Relaxed point defects in Sr6Cu3N5 (P42mc)

Each is one defect in a periodic cell, named by the atoms that it adds and removes. Nearby atoms may have rearranged, and its site needn't be the most stable one. Unless it was free, the lattice is the bulk crystal's, which may come from another functional.

One interstitial H atom (Cu12HN20Sr24, net moment 0.8 μB), relaxed in r2SCAN with the lattice free:
57
Lattice="8.6541 0 7.322 -0.0173 8.646 7.3423 -0.0173 -8.646 7.3423" pbc="T T T"
Sr 0.003 0.007 0.01
N 0.026 -4.282 4.624
N 0.026 4.296 4.624
H 2.185 0.007 4.73
Sr 2.303 -2.65 5.23
Sr 2.303 2.664 5.23
N 1.775 0.007 5.697
Cu 5.568 0.007 6.773
Cu 3.147 0.007 6.989
N 2.472 -4.332 7.222
N 2.472 4.346 7.222
N 4.439 0.007 8.288
Sr 5.979 -2.288 8.85
Sr 5.979 2.302 8.85
Sr 2.59 -6.386 8.914
Sr 2.571 -2.366 8.915
Sr 2.571 2.38 8.915
Sr 2.59 6.4 8.914
N 8.584 -1.909 9.054
N 8.584 1.923 9.054
Cu -0.021 -3.123 10.538
Cu 8.633 -3.089 10.485
Cu -0.021 3.137 10.538
Cu 8.633 3.103 10.485
Cu 4.296 -4.318 10.813
Cu 4.296 4.332 10.813
N 4.319 -6.15 10.884
N 4.293 -2.485 10.883
Sr 8.555 0.007 10.924
N 4.293 2.499 10.883
N 4.319 6.164 10.884
Sr -0.003 0.007 11.041
Sr 4.316 0.007 11.163
Sr 6.335 -6.013 12.537
Sr 6.333 -2.617 12.527
Sr 6.333 2.631 12.527
Sr 6.335 6.027 12.537
Sr 2.294 -2.595 12.572
Sr 2.294 2.609 12.572
N 6.731 0.007 12.719
N 1.897 0.007 12.813
Cu 3.135 0.007 14.195
Cu 5.559 0.007 14.152
Cu 4.29 -4.308 14.463
N 6.128 -4.32 14.521
Cu 4.29 4.322 14.463
N 6.128 4.334 14.521
Sr 8.583 0.007 14.746
Sr 8.624 -4.353 14.828
Sr 8.624 4.367 14.828
N 4.388 0.007 15.614
Sr 6.008 -2.344 16.197
Sr 6.008 2.358 16.197
N 8.619 -1.916 16.455
N 8.619 1.93 16.455
Sr 4.497 0.007 18.32
N 6.734 0.007 20.065

One interstitial Li atom (Cu18LiN30Sr36), relaxed in r2SCAN with the lattice free:
85
Lattice="8.6306 0 0.0049 0 8.676 0 0.0128 0.0001 21.9728" pbc="T T T"
Sr 8.617 4.335 0.062
N 2.468 4.335 0.171
N 4.346 8.673 0.872
Sr 2.713 1.972 1.464
Sr 6.063 2.306 1.528
Sr 6.063 6.363 1.528
Sr 2.713 6.697 1.464
N 0.068 1.89 1.731
N 0.068 6.779 1.731
Li 2.02 4.335 2.195
Cu 0.04 3.102 3.121
Cu 0.04 5.568 3.121
Cu 4.264 4.335 3.386
N 4.284 2.493 3.484
N 4.284 6.176 3.484
Sr 0.02 8.673 3.696
Sr 4.382 8.673 3.922
N 0.006 4.335 4.542
Sr 2.305 2.612 5.213
Sr 6.346 2.641 5.196
Sr 6.346 6.028 5.196
Sr 2.305 6.057 5.213
N 1.923 8.673 5.431
N 6.725 8.673 5.403
Cu 3.122 8.673 6.846
Cu 5.545 8.673 6.837
Cu 4.325 4.335 7.098
N 2.494 4.335 7.192
N 6.161 4.335 7.167
Sr 0.007 8.673 7.357
Sr 0.012 4.335 7.513
N 4.341 8.673 8.279
Sr 2.625 2.312 8.871
Sr 6.021 2.312 8.866
Sr 2.625 6.357 8.871
Sr 6.021 6.357 8.866
N 0.007 1.912 9.084
N 0.007 6.758 9.084
Cu 0.008 3.12 10.49
Cu 0.008 5.55 10.49
Cu 4.325 4.335 10.78
N 4.325 2.498 10.861
N 4.325 6.171 10.861
Sr 0.007 8.673 11.009
Sr 4.327 8.673 11.156
N 0.011 4.335 11.928
Sr 2.307 2.628 12.526
Sr 6.341 2.628 12.526
Sr 2.307 6.041 12.526
Sr 6.341 6.041 12.526
N 1.91 8.673 12.751
N 6.733 8.673 12.755
Cu 3.109 8.673 14.161
Cu 5.532 8.673 14.162
Cu 4.323 4.335 14.441
N 2.493 4.335 14.523
N 6.155 4.335 14.523
Sr 8.635 8.673 14.665
Sr 0.009 4.335 14.805
N 4.32 8.673 15.608
Sr 2.62 2.316 16.18
Sr 6.026 2.318 16.177
Sr 2.62 6.353 16.18
Sr 6.026 6.352 16.177
N 8.629 1.927 16.416
N 8.629 6.742 16.416
Cu 0.038 3.122 17.828
Cu 0.038 5.548 17.828
Cu 4.32 4.335 18.109
N 4.315 2.503 18.192
N 4.316 6.166 18.192
Sr 0.016 8.673 18.279
Sr 4.331 8.673 18.38
N 0.134 4.335 19.28
Sr 6.324 2.616 19.831
Sr 6.324 6.053 19.831
Sr 2.331 2.639 19.866
Sr 2.331 6.031 19.866
N 1.941 8.673 19.985
N 6.762 8.673 20.019
Cu 3.171 8.673 21.331
Cu 5.586 8.673 21.435
N 6.135 4.335 21.839
Cu 4.3 4.335 21.916
Sr 8.641 8.673 21.928

One interstitial Co atom (CoCu18N30Sr36, net moment 1.2 μB), relaxed in r2SCAN with the lattice free:
85
Lattice="8.6419 0.1012 -0.0787 0.1011 8.671 -0.0676 -0.2008 -0.1734 22.1167" pbc="T T T"
Sr 0.016 0.152 0.031
N 4.603 8.3 0.75
Cu 7.538 3.317 0.889
Sr 6.177 6.324 1.535
Sr 2.833 6.494 1.496
Sr 5.407 1.882 1.585
Sr 2.116 2.76 1.682
N 0.2 6.89 1.682
N 8.222 2.006 2.061
Cu 0.159 5.582 2.988
Co 8.32 3.322 3.32
N 3.978 2.372 3.544
Cu 4.187 4.238 3.456
N 4.338 6.062 3.55
Sr 8.596 8.73 3.677
Sr 4.193 8.533 4.002
N 0.034 4.518 4.6
Sr 6.066 2.522 5.201
Sr 2.234 5.919 5.231
Sr 6.376 5.952 5.155
Sr 2.097 2.523 5.282
N 6.65 8.615 5.396
N 1.86 8.552 5.504
Cu 5.492 8.601 6.839
Cu 3.072 8.564 6.901
Cu 4.243 4.253 7.128
N 6.084 4.28 7.163
N 2.409 4.228 7.253
Sr 8.597 8.651 7.317
Sr 8.564 4.328 7.51
N 4.319 8.59 8.31
Sr 2.539 2.226 8.933
Sr 5.936 2.282 8.887
Sr 2.571 6.256 8.902
Sr 5.959 6.31 8.851
N 8.548 1.902 9.106
N 8.593 6.739 9.05
Cu 8.563 3.123 10.498
Cu -0.026 5.448 10.549
Cu 4.276 4.281 10.809
N 4.248 2.447 10.901
N 4.304 6.115 10.878
Sr 0.002 8.568 11.045
Sr 4.332 8.618 11.14
N -0.029 4.252 12.001
Sr 6.271 2.607 12.546
Sr 6.338 6.017 12.519
Sr 2.248 2.566 12.582
Sr 2.302 5.976 12.56
N 1.829 -0.068 12.822
N 6.65 -0.007 12.78
Cu 3.041 -0.057 14.221
Cu 5.463 0.006 14.2
Cu 4.309 4.284 14.468
N 6.141 4.329 14.531
N 2.477 4.248 14.566
Sr -0.064 -0.057 14.765
Sr -0.01 4.266 14.865
N 4.265 -0.028 15.658
Sr 6.045 6.375 16.144
Sr 6.01 2.328 16.231
Sr 2.648 6.299 16.172
Sr 2.589 2.258 16.266
N 0.033 6.708 16.366
N -0.04 1.834 16.552
Cu 0.086 5.542 17.797
Cu -0.007 3.099 17.902
Cu 4.335 4.268 18.13
N 4.362 6.122 18.145
N 4.307 2.449 18.276
Sr -0.05 -0.104 18.448
Sr 4.294 -0.033 18.488
N 0.131 4.397 19.257
Sr 6.327 5.936 19.747
Sr 2.497 6.035 19.845
Sr 2.267 2.548 19.994
Sr 6.36 2.49 19.961
N 6.736 8.529 19.981
N 1.812 -0.06 20.24
Cu 5.553 8.364 21.389
Cu 3.007 -0.087 21.648
Sr 0.127 4.871 21.739
Cu 4.39 4.178 21.908
N 2.561 4.311 21.938
N 6.274 4.262 21.86

One interstitial C atom (CCu18N30Sr36, net moment 2 μB), relaxed in r2SCAN with the lattice free:
85
Lattice="8.667 0.0004 -0.0001 0.0004 8.6727 0.0086 -0.0003 0.0221 22.0316" pbc="T T T"
Sr 8.66 4.352 0.146
N 4.327 0.063 0.896
N 8.659 1.712 1.378
Sr 2.661 2.291 1.542
Sr 5.992 2.291 1.543
Sr 2.62 6.325 1.52
Sr 6.035 6.324 1.521
N 8.661 6.77 1.581
C 8.66 2.464 2.388
Cu 8.661 5.86 3.157
Cu 4.326 4.322 3.448
N 4.325 2.469 3.531
N 4.326 6.155 3.507
Sr 8.659 0.051 3.847
Cu 8.655 3.584 3.762
Sr 4.326 8.634 3.841
N 8.662 5.041 4.868
Sr 2.422 2.592 5.278
Sr 6.225 2.59 5.281
Sr 2.328 6.062 5.275
Sr 6.326 6.061 5.275
N 1.924 0.026 5.472
N 6.727 0.024 5.472
Cu 3.119 8.663 6.896
Cu 5.534 8.662 6.896
Cu 4.326 4.312 7.204
N 2.497 4.317 7.27
N 6.156 4.319 7.271
Sr 8.66 8.671 7.425
Sr 8.66 4.398 7.491
N 4.326 8.613 8.335
Sr 2.603 2.311 8.928
Sr 6.05 2.312 8.928
Sr 2.626 6.339 8.932
Sr 6.028 6.339 8.932
N 8.661 6.751 9.141
N 8.66 1.874 9.172
Cu 8.66 5.537 10.54
Cu 8.66 3.105 10.551
Cu 4.326 4.312 10.84
N 4.327 2.475 10.916
N 4.326 6.148 10.926
Sr 8.66 8.647 11.069
Sr 4.327 8.649 11.21
N 8.66 4.329 11.984
Sr 2.306 2.605 12.573
Sr 6.347 2.605 12.573
Sr 2.303 6.012 12.578
Sr 6.351 6.012 12.578
N 1.906 8.646 12.804
N 6.748 8.646 12.803
Cu 3.113 8.646 14.206
Cu 5.541 8.646 14.206
Cu 4.327 4.303 14.489
N 2.491 4.303 14.571
N 6.162 4.304 14.571
Sr 8.66 8.647 14.704
Sr 8.66 4.308 14.856
N 4.327 8.647 15.646
Sr 2.624 2.285 16.231
Sr 6.029 2.285 16.231
Sr 2.626 6.326 16.222
Sr 6.028 6.326 16.222
N 8.66 1.886 16.45
N 8.66 6.727 16.436
Cu 8.66 5.524 17.848
Cu 8.66 3.096 17.858
Cu 4.326 4.292 18.14
N 4.326 2.461 18.235
N 4.327 6.127 18.209
Sr 8.66 8.634 18.311
Sr 4.327 8.633 18.498
N 8.659 4.318 19.295
Sr 2.304 2.586 19.897
Sr 6.348 2.586 19.897
Sr 2.325 5.989 19.866
Sr 6.328 5.989 19.866
N 1.939 8.602 20.047
N 6.715 8.602 20.047
Cu 3.115 8.659 21.491
Cu 5.539 8.658 21.491
Cu 4.326 4.304 21.825
Sr 8.66 8.513 21.819
N 2.49 4.305 21.901
N 6.162 4.304 21.901

One interstitial O atom (Cu18N30OSr36, net moment 2 μB), relaxed in r2SCAN with the lattice free:
85
Lattice="8.629 0 0 0 8.6655 -0.0415 0 -0.1064 22.0456" pbc="T T T"
Sr 0.002 0.118 0.003
Sr 0.002 4.412 0.11
N 4.317 8.538 0.857
Sr 2.599 2.327 1.529
Sr 6.034 2.327 1.529
Sr 2.633 6.381 1.47
Sr 6 6.381 1.47
N 0.002 6.838 1.468
N 0.002 1.989 1.881
Cu 0.002 5.796 2.962
Cu 0.002 3.342 3.145
Cu 4.317 4.221 3.402
N 4.317 6.037 3.434
N 4.317 2.406 3.476
Sr 4.317 8.566 3.813
Sr 0.002 0.117 3.89
N 0.002 4.712 4.426
Sr 2.288 5.883 5.141
Sr 6.345 5.883 5.141
Sr 2.206 2.463 5.26
Sr 6.427 2.463 5.26
N 2.083 8.404 5.353
N 6.55 8.404 5.353
O 0.002 2.02 6.018
Cu 3.127 8.527 6.839
Cu 5.506 8.527 6.839
Cu 4.317 4.23 7.129
N 2.503 4.222 7.203
N 6.13 4.222 7.203
Sr 0.002 0.059 7.323
Sr 0.002 4.008 7.391
N 4.317 -0.033 8.337
Sr 2.564 6.238 8.842
Sr 6.069 6.238 8.842
Sr 2.598 2.212 8.904
Sr 6.035 2.212 8.904
N 0.002 6.715 9.166
N 0.002 1.829 9.343
Cu 0.002 5.498 10.53
Cu 0.002 3.095 10.65
Cu 4.317 4.249 10.786
N 4.317 6.075 10.844
N 4.317 2.418 10.887
Sr 0.002 8.582 11.046
Sr 4.317 8.571 11.148
N 0.002 4.362 12.046
Sr 2.294 5.957 12.546
Sr 6.339 5.957 12.546
Sr 2.314 2.545 12.57
Sr 6.319 2.545 12.57
N 1.924 8.593 12.784
N 6.709 8.593 12.784
Cu 3.112 8.587 14.191
Cu 5.521 8.587 14.191
Cu 4.317 4.259 14.48
N 2.492 4.26 14.561
N 6.141 4.26 14.561
Sr 0.002 -0.068 14.731
Sr 0.002 4.28 14.832
N 4.317 8.572 15.645
Sr 2.617 2.245 16.228
Sr 6.016 2.245 16.228
Sr 2.622 6.289 16.217
Sr 6.011 6.289 16.217
N 0.002 6.694 16.426
N 0.002 1.85 16.463
Cu 0.002 5.498 17.838
Cu 0.002 3.072 17.852
Cu 4.317 4.273 18.143
N 4.317 2.442 18.217
N 4.317 6.102 18.23
Sr 0.002 -0.053 18.383
Sr 4.317 -0.061 18.523
N 0.002 4.296 19.287
Sr 2.305 2.571 19.875
Sr 6.329 2.571 19.875
Sr 2.296 5.981 19.889
Sr 6.337 5.981 19.889
N 1.91 -0.03 20.103
N 6.723 -0.03 20.103
Cu 3.105 -0.084 21.515
Cu 5.528 -0.084 21.515
Cu 4.317 4.221 21.798
N 2.492 4.235 21.876
N 6.141 4.235 21.876

One interstitial S atom (Cu18N30SSr36, net moment 2 μB), relaxed in r2SCAN with the lattice free:
85
Lattice="8.7002 -0.0329 0.0359 -0.032 8.677 0.0799 0.0914 0.2059 22.3175" pbc="T T T"
Sr 8.631 4.221 0.077
N 4.281 8.606 0.922
Sr 6.013 2.204 1.524
Sr 5.971 6.22 1.471
Sr 2.538 6.272 1.461
N 8.612 6.651 1.531
N 8.659 1.862 1.593
Sr 2.55 2.285 1.589
Cu 8.549 5.477 2.964
Cu 8.635 3.049 3.056
N 4.255 5.946 3.411
Sr 8.485 8.564 3.374
Cu 4.32 4.137 3.459
N 4.315 2.342 3.65
Sr 4.259 8.475 3.655
N 8.377 4.31 4.412
N 6.476 8.553 4.729
Sr 2.161 5.448 5.022
Sr 6.324 5.936 5.146
Sr 6.485 2.602 5.19
S 1.741 8.233 5.355
Sr 2.941 2.086 5.896
Cu 6.132 8.644 6.481
N 2.551 4.365 7.284
Cu 4.414 4.426 7.261
N 6.246 4.444 7.326
Sr 0.048 4.504 7.753
Sr 0.206 0.248 7.907
Cu 4.476 0.345 8.098
N 6.293 0.237 8.2
N 2.738 0.532 8.319
Sr 2.673 6.615 8.898
Sr 6.246 6.49 9.096
Sr 6.221 2.573 9.179
Sr 2.576 2.753 9.336
N 0.139 6.813 9.36
N 0.031 2.289 9.569
Cu 0.118 5.784 10.847
Cu 8.732 3.389 11.03
Cu 4.439 4.576 11.074
N 4.406 6.408 11.05
N 4.448 2.732 11.227
Sr 0.092 0.228 11.309
Sr 4.389 0.204 11.445
N 0.078 4.683 12.386
Sr 2.39 6.248 12.806
Sr 6.443 6.224 12.834
Sr 2.428 2.832 12.877
Sr 6.414 2.79 12.874
N 2.009 0.2 13.037
N 6.866 0.155 13.061
Cu 3.212 0.195 14.444
Cu 5.645 0.157 14.448
N 2.583 4.541 14.845
Cu 4.413 4.534 14.771
Sr 0.078 0.189 14.932
N 6.242 4.521 14.859
Sr 0.06 4.559 15.091
N 4.424 0.183 15.883
Sr 2.695 2.504 16.49
Sr 6.124 2.478 16.495
Sr 2.688 6.543 16.51
Sr 6.114 6.522 16.527
N 0.062 2.094 16.676
N 0.047 6.945 16.729
Cu 8.761 3.257 18.128
Cu 8.743 5.688 18.155
Cu 4.396 4.494 18.416
N 4.405 2.662 18.478
N 4.388 6.324 18.512
Sr 8.736 8.811 18.667
Sr 4.378 8.827 18.812
N 8.748 4.456 19.578
Sr 2.387 2.772 20.147
Sr 6.42 2.757 20.138
Sr 2.356 6.193 20.159
Sr 6.407 6.177 20.172
N 1.969 8.824 20.367
N 6.787 8.803 20.378
Cu 3.159 8.834 21.803
Cu 5.588 8.803 21.798
Cu 4.375 4.434 22.068
N 6.201 4.415 22.139
N 2.55 4.464 22.152
Sr 8.726 8.819 22.231

One interstitial F atom (Cu18FN30Sr36, net moment 0.9 μB), relaxed in r2SCAN with the lattice free:
85
Lattice="8.6131 0 0 0 8.6499 -0.0271 0 -0.0694 22.0544" pbc="T T T"
Sr 0.002 0.069 0.005
Sr 0.002 4.376 0.15
N 4.309 8.593 0.898
Sr 2.625 6.367 1.509
Sr 5.993 6.367 1.509
Sr 2.607 2.312 1.553
Sr 6.01 2.312 1.553
N 0.002 6.822 1.595
N 0.002 1.942 1.809
Cu 0.002 5.672 3.037
Cu 0.002 3.236 3.137
N 4.309 2.445 3.545
Cu 4.309 4.262 3.452
N 4.309 6.081 3.492
Sr 0.002 0.008 3.73
Sr 4.309 8.595 3.857
N 0.002 4.54 4.49
Sr 2.274 5.933 5.18
Sr 6.343 5.933 5.18
Sr 2.218 2.539 5.259
Sr 6.4 2.539 5.259
N 1.982 8.502 5.373
N 6.635 8.502 5.373
F 0.002 2.149 6.246
Cu 3.109 8.569 6.834
Cu 5.509 8.569 6.834
Cu 4.309 4.259 7.149
N 2.491 4.258 7.231
N 6.126 4.258 7.231
Sr 0.002 0.01 7.35
Sr 0.002 4.204 7.542
N 4.309 -0.022 8.328
Sr 2.603 2.233 8.922
Sr 6.014 2.233 8.922
Sr 2.603 6.294 8.871
Sr 6.014 6.294 8.871
N 0.002 6.703 9.112
N 0.002 1.844 9.34
Cu 0.002 5.526 10.533
Cu 0.002 3.106 10.66
Cu 4.309 4.271 10.818
N 4.309 2.441 10.912
N 4.309 6.097 10.882
Sr 0.002 8.582 11.059
Sr 4.309 8.588 11.189
N 0.002 4.394 12.045
Sr 2.306 2.565 12.586
Sr 6.311 2.565 12.586
Sr 2.288 5.968 12.572
Sr 6.329 5.968 12.572
N 1.917 8.6 12.804
N 6.7 8.6 12.804
Cu 3.104 8.595 14.215
Cu 5.513 8.595 14.215
Cu 4.309 4.27 14.503
N 2.486 4.272 14.584
N 6.131 4.272 14.584
Sr 0.002 8.602 14.714
Sr 0.002 4.292 14.861
N 4.309 8.583 15.668
Sr 2.619 6.299 16.243
Sr 5.999 6.299 16.243
Sr 2.613 2.257 16.252
Sr 6.004 2.257 16.252
N 0.002 1.863 16.478
N 0.002 6.697 16.453
Cu 0.002 3.077 17.875
Cu 0.002 5.5 17.865
N 4.309 2.454 18.248
Cu 4.309 4.281 18.168
N 4.309 6.108 18.253
Sr 0.002 -0.04 18.398
Sr 4.309 -0.044 18.549
N 0.002 4.296 19.314
Sr 2.297 2.583 19.911
Sr 6.321 2.583 19.911
Sr 2.292 5.985 19.915
Sr 6.325 5.985 19.915
N 1.911 -0.028 20.118
N 6.707 -0.028 20.118
Cu 3.1 -0.052 21.538
Cu 5.517 -0.052 21.538
Cu 4.309 4.253 21.831
N 2.487 4.261 21.912
N 6.13 4.261 21.912

One interstitial Mg atom (Cu18MgN30Sr36), relaxed in r2SCAN with the lattice free:
85
Lattice="8.6524 0 0.0414 0 8.6853 0 0.1063 0 22.3942" pbc="T T T"
Sr 8.565 4.349 0.105
N 4.235 0.007 0.847
Sr 2.525 2.335 1.447
Sr 2.525 6.364 1.447
Sr 5.945 2.335 1.483
Sr 5.945 6.364 1.483
N 8.552 1.942 1.682
N 8.552 6.757 1.682
Cu 8.564 3.136 3.104
Cu 8.564 5.563 3.104
Cu 4.232 4.349 3.383
Sr 4.226 0.007 3.543
N 4.216 2.529 3.461
N 4.216 6.169 3.461
Sr 8.542 0.007 3.579
N 0.021 4.349 4.507
N 6.426 0.007 4.94
N 1.974 0.007 5.038
Sr 2.188 2.689 5.081
Sr 2.188 6.01 5.081
Sr 6.208 2.64 5.173
Sr 6.208 6.059 5.173
Mg 3.137 0.007 6.578
Cu 5.957 0.007 6.674
N 2.496 4.349 7.221
Cu 4.341 4.349 7.193
N 6.184 4.349 7.294
Sr 8.672 4.349 7.59
Sr 8.644 0.007 7.987
N 6.114 0.007 8.544
Cu 4.313 0.007 8.571
Sr 2.638 2.511 9.157
Sr 6.214 2.454 9.194
Sr 2.638 6.188 9.157
Sr 6.214 6.245 9.194
N 0.148 2.019 9.422
N 0.148 6.68 9.422
Cu 0.094 3.16 10.857
Cu 0.094 5.539 10.857
Cu 4.397 4.349 11.121
N 4.407 2.513 11.193
N 4.407 6.185 11.193
Sr 0.08 0.007 11.375
Sr 4.444 0.007 11.62
N 8.668 4.349 12.359
Sr 2.38 2.632 12.872
Sr 6.426 2.652 12.9
Sr 6.426 6.047 12.9
Sr 2.38 6.066 12.872
N 1.97 0.007 13.135
N 6.826 0.007 13.149
Cu 3.176 0.007 14.538
Cu 5.611 0.007 14.548
Cu 4.381 4.349 14.792
N 2.546 4.349 14.859
N 6.212 4.349 14.892
Sr 8.712 0.007 15.071
Sr 8.707 4.349 15.195
N 4.388 0.007 15.977
Sr 2.673 2.333 16.538
Sr 2.673 6.366 16.538
Sr 6.076 2.331 16.56
Sr 6.076 6.368 16.56
N 8.702 1.926 16.791
N 8.702 6.772 16.791
Cu 8.691 3.135 18.192
Cu 8.691 5.564 18.192
N 4.363 2.513 18.543
Cu 4.363 4.349 18.463
N 4.363 6.186 18.543
Sr 8.689 0.007 18.705
Sr 4.364 0.007 18.822
N 8.68 4.349 19.631
Sr 2.337 2.643 20.19
Sr 6.373 2.644 20.216
Sr 2.337 6.055 20.19
Sr 6.373 6.055 20.216
N 1.931 0.007 20.398
N 6.778 0.007 20.422
Cu 3.132 0.007 21.803
Cu 5.564 0.007 21.818
Cu 4.348 4.349 22.115
N 2.513 4.349 22.183
N 6.18 4.349 22.211
Sr 8.669 0.007 22.352
